Relaxed structures from a DFT study of S on Si's site next to interstitial H in Si (Fd-3m)

They can include metastable forms, forms that only their symmetry keeps from distorting, and reference structures, such as a clean host or a free molecule. Many lattices were held, and may come from another functional. Learned potentials proposed many of the starting structures, and made any amorphous part.

A supercell with the defect (1 H, 1 S and 63 Si atoms, charge +1), relaxed in r2SCAN:
65
Lattice="10.8884 0 0 0 0 10.8885 0 -10.8885 0" pbc="T T T"
Si 0.675 -10.216 0.684
Si 6.122 -10.21 0.681
Si 3.417 -7.464 0.707
Si 8.841 -7.492 0.677
Si 0.672 -4.773 0.657
Si 6.117 -4.769 0.684
Si 3.409 -2.035 0.659
Si 8.868 -2.028 0.707
Si 10.202 -8.858 2.033
Si 4.769 -8.845 2.042
Si 2.005 -6.132 2.034
Si 7.475 -6.13 2.033
Si 4.75 -3.379 2.04
Si 10.201 -3.439 2.034
Si 2.066 -0.694 2.04
Si 7.488 -0.675 2.042
Si 3.397 -10.199 3.394
Si 8.856 -10.216 3.401
Si 0.672 -7.509 3.4
Si 6.117 -7.477 3.401
Si 3.37 -4.783 3.369
Si 8.823 -4.771 3.401
Si 0.661 -2.074 3.368
Si 6.133 -2.047 3.393
Si 10.196 -6.137 4.732
S 1.97 -3.473 4.691
Si 4.82 -0.625 4.696
Si 2.038 -8.853 4.764
Si 7.519 -8.813 4.765
Si 4.737 -6.115 4.775
Si 7.479 -3.405 4.764
Si 10.217 -0.707 4.774
Si 0.662 -10.205 6.119
Si 6.162 -10.171 6.097
Si 3.4 -7.5 6.125
Si 8.862 -7.471 6.141
Si 0.655 -4.79 6.093
Si 6.128 -4.782 6.119
Si 8.833 -2.044 6.125
Si 3.816 -1.628 6.548
Si 4.767 -8.849 7.481
Si 10.204 -8.848 7.487
Si 2.062 -6.114 7.464
Si 7.485 -6.128 7.487
Si 4.826 -3.469 7.546
Si 10.219 -3.384 7.464
H 4.673 -0.771 7.458
Si 7.485 -0.677 7.482
Si 1.974 -0.619 7.546
Si 8.842 -10.212 8.848
Si 0.674 -7.48 8.84
Si 6.12 -7.491 8.848
Si 8.852 -4.77 8.84
Si 3.382 -10.167 8.879
Si 3.397 -4.774 8.859
Si 6.166 -2.062 8.879
Si 0.67 -2.048 8.858
Si 2.051 -8.803 10.241
Si 7.483 -8.85 10.206
Si 4.765 -6.128 10.208
Si 10.2 -6.133 10.194
Si 2.042 -3.402 10.205
Si 7.529 -3.393 10.241
Si 4.771 -0.673 10.194
Si 10.205 -0.679 10.208

A supercell with the defect (1 H, 1 S and 63 Si atoms, charge +1), relaxed in HSE06:
65
Lattice="10.8884 0 0 0 0 10.8885 0 -10.8885 0" pbc="T T T"
Si 0.676 -10.217 0.684
Si 6.122 -10.211 0.681
Si 3.416 -7.464 0.707
Si 8.84 -7.493 0.677
Si 0.67 -4.774 0.655
Si 6.116 -4.769 0.684
Si 3.409 -2.035 0.66
Si 8.868 -2.028 0.707
Si 10.201 -8.86 2.032
Si 4.768 -8.845 2.041
Si 2.002 -6.133 2.032
Si 7.473 -6.131 2.032
Si 4.749 -3.379 2.041
Si 10.2 -3.442 2.032
Si 2.066 -0.695 2.041
Si 7.488 -0.676 2.041
Si 3.396 -10.2 3.394
Si 8.854 -10.217 3.402
Si 0.67 -7.512 3.399
Si 6.115 -7.478 3.402
Si 3.365 -4.782 3.37
Si 8.821 -4.774 3.399
Si 0.662 -2.079 3.37
Si 6.133 -2.048 3.394
Si 10.195 -6.137 4.73
S 1.968 -3.476 4.687
Si 4.821 -0.623 4.698
Si 2.039 -8.853 4.763
Si 7.519 -8.814 4.765
Si 4.737 -6.115 4.775
Si 7.48 -3.405 4.763
Si 10.217 -0.708 4.775
Si 0.663 -10.205 6.118
Si 6.161 -10.172 6.098
Si 3.4 -7.501 6.126
Si 8.861 -7.471 6.141
Si 0.656 -4.789 6.088
Si 6.128 -4.781 6.119
Si 8.833 -2.045 6.126
Si 3.829 -1.616 6.56
Si 4.767 -8.85 7.481
Si 10.205 -8.848 7.486
Si 2.061 -6.114 7.463
Si 7.484 -6.129 7.486
Si 4.827 -3.468 7.548
Si 10.219 -3.384 7.463
H 4.691 -0.752 7.47
Si 7.484 -0.677 7.481
Si 1.976 -0.617 7.548
Si 8.842 -10.213 8.848
Si 0.674 -7.481 8.839
Si 6.12 -7.491 8.848
Si 8.852 -4.77 8.839
Si 3.383 -10.168 8.879
Si 3.396 -4.774 8.858
Si 6.165 -2.061 8.879
Si 0.67 -2.048 8.858
Si 7.483 -8.85 10.205
Si 2.05 -8.804 10.24
Si 4.765 -6.127 10.208
Si 10.199 -6.134 10.192
Si 2.042 -3.401 10.204
Si 7.529 -3.394 10.24
Si 4.771 -0.673 10.193
Si 10.205 -0.68 10.208

A supercell with the defect (1 H, 1 S and 63 Si atoms, charge +1), relaxed in PBEsol:
65
Lattice="10.8884 0 0 0 0 10.8885 0 -10.8885 0" pbc="T T T"
Si 0.677 -10.216 0.68
Si 6.12 -10.213 0.678
Si 3.42 -7.457 0.716
Si 8.84 -7.493 0.678
Si 0.668 -4.776 0.651
Si 6.118 -4.768 0.68
Si 3.411 -2.033 0.657
Si 8.876 -2.023 0.716
Si 10.201 -8.862 2.03
Si 4.771 -8.846 2.042
Si 1.999 -6.128 2.038
Si 7.473 -6.131 2.031
Si 4.75 -3.381 2.038
Si 10.205 -3.445 2.037
Si 2.065 -0.694 2.038
Si 7.486 -0.673 2.042
Si 3.394 -10.198 3.392
Si 8.854 -10.216 3.402
Si 0.67 -7.515 3.399
Si 6.116 -7.477 3.402
Si 3.363 -4.774 3.373
Si 8.819 -4.773 3.4
Si 0.67 -2.079 3.371
Si 6.134 -2.051 3.391
Si 10.199 -6.134 4.728
S 1.995 -3.448 4.714
Si 4.817 -0.628 4.691
Si 2.036 -8.855 4.766
Si 7.521 -8.811 4.768
Si 4.73 -6.118 4.77
Si 7.477 -3.407 4.766
Si 10.215 -0.714 4.769
Si 0.655 -10.208 6.114
Si 6.158 -10.176 6.095
Si 3.399 -7.503 6.127
Si 8.866 -7.467 6.144
Si 0.663 -4.782 6.086
Si 6.125 -4.789 6.114
Si 8.831 -2.046 6.126
Si 3.815 -1.629 6.549
Si 4.767 -8.853 7.479
Si 10.204 -8.851 7.487
Si 2.06 -6.113 7.462
Si 7.482 -6.129 7.487
Si 4.827 -3.476 7.546
Si 10.219 -3.386 7.461
H 4.689 -0.755 7.493
Si 7.481 -0.677 7.479
Si 1.969 -0.618 7.547
Si 8.839 -10.214 8.847
Si 0.675 -7.482 8.838
Si 6.118 -7.494 8.847
Si 8.85 -4.769 8.839
Si 3.383 -10.169 8.874
Si 3.393 -4.775 8.861
Si 0.667 -2.051 8.859
Si 6.164 -2.061 8.874
Si 7.482 -8.85 10.206
Si 2.057 -8.796 10.243
Si 4.766 -6.128 10.206
Si 10.196 -6.137 10.189
Si 2.042 -3.401 10.207
Si 7.536 -3.386 10.244
Si 4.77 -0.674 10.186
Si 10.205 -0.679 10.206

A supercell with the defect (1 H, 1 S and 63 Si atoms, charge +1), relaxed in RPBE:
65
Lattice="10.8884 0 0 0 0 10.8885 0 -10.8885 0" pbc="T T T"
Si 0.676 -10.215 0.681
Si 6.121 -10.212 0.679
Si 3.418 -7.461 0.711
Si 8.84 -7.493 0.677
Si 0.67 -4.774 0.654
Si 6.118 -4.768 0.681
Si 3.41 -2.034 0.658
Si 8.871 -2.026 0.711
Si 10.202 -8.86 2.031
Si 4.77 -8.846 2.042
Si 2.002 -6.13 2.036
Si 7.474 -6.131 2.032
Si 4.751 -3.38 2.038
Si 10.203 -3.442 2.036
Si 2.065 -0.693 2.038
Si 7.487 -0.674 2.042
Si 3.394 -10.198 3.392
Si 8.855 -10.216 3.401
Si 0.671 -7.512 3.399
Si 6.117 -7.478 3.401
Si 3.37 -4.778 3.371
Si 8.821 -4.772 3.4
Si 0.666 -2.074 3.37
Si 6.134 -2.05 3.391
Si 10.198 -6.135 4.73
S 1.992 -3.452 4.711
Si 4.817 -0.627 4.691
Si 2.038 -8.854 4.765
Si 7.52 -8.813 4.766
Si 4.736 -6.117 4.772
Si 7.478 -3.406 4.765
Si 10.215 -0.709 4.772
Si 0.659 -10.205 6.116
Si 6.159 -10.175 6.095
Si 3.401 -7.501 6.126
Si 8.864 -7.468 6.143
Si 0.66 -4.786 6.091
Si 6.128 -4.786 6.116
Si 8.832 -2.045 6.126
Si 3.815 -1.629 6.548
Si 4.768 -8.852 7.48
Si 10.204 -8.849 7.487
Si 2.06 -6.115 7.464
Si 7.484 -6.129 7.488
Si 4.825 -3.474 7.546
Si 10.218 -3.386 7.463
H 4.683 -0.761 7.477
Si 7.483 -0.677 7.481
Si 1.97 -0.62 7.546
Si 8.841 -10.213 8.847
Si 0.675 -7.481 8.839
Si 6.119 -7.492 8.847
Si 8.851 -4.769 8.84
Si 3.382 -10.169 8.875
Si 3.394 -4.775 8.86
Si 0.668 -2.051 8.859
Si 6.163 -2.062 8.875
Si 7.482 -8.85 10.206
Si 2.053 -8.801 10.241
Si 4.765 -6.128 10.207
Si 10.198 -6.135 10.192
Si 2.042 -3.402 10.206
Si 7.531 -3.391 10.241
Si 4.771 -0.673 10.19
Si 10.205 -0.679 10.207
